Relaxed crystal structures

VWC2 (P3m1), relaxed in r2SCAN:
{"group": "P3m1", "cell": {"a": 2.929, "c": 15.644}, "sites": [["W", "1a", 0, 0, 0.089], ["W", "1a", 0, 0, 0.2706], ["W", "1a", 0, 0, 0.4514], ["V", "1c", "2/3", "1/3", 0.615], ["V", "1b", "1/3", "2/3", 0.7684], ["V", "1a", 0, 0, 0.9144], ["C", "1b", "1/3", "2/3", 0.0023], ["C", "1b", "1/3", "2/3", 0.1803], ["C", "1b", "1/3", "2/3", 0.3598], ["C", "1b", "1/3", "2/3", 0.5352], ["C", "1a", 0, 0, 0.6894], ["C", "1c", "2/3", "1/3", 0.844]]}

VWC2 (P63/mmc), relaxed in r2SCAN:
{"group": "P6_3/mmc", "cell": {"a": 2.938, "c": 20.605}, "sites": [["W", "4e", 0, 0, 0.1818], ["V", "4f", "2/3", "1/3", 0.0564], ["C", "2a", 0, 0, 0], ["C", "4f", "1/3", "2/3", 0.1178], ["C", "2c", "1/3", "2/3", 0.25]]}

VWC2 (P63/mmc), relaxed in r2SCAN:
{"group": "P6_3/mmc", "cell": {"a": 2.918, "c": 21.148}, "sites": [["W", "4f", "2/3", "1/3", 0.1826], ["V", "4f", "2/3", "1/3", 0.0533], ["C", "2a", 0, 0, 0], ["C", "4f", "1/3", "2/3", 0.118], ["C", "2c", "1/3", "2/3", 0.25]]}
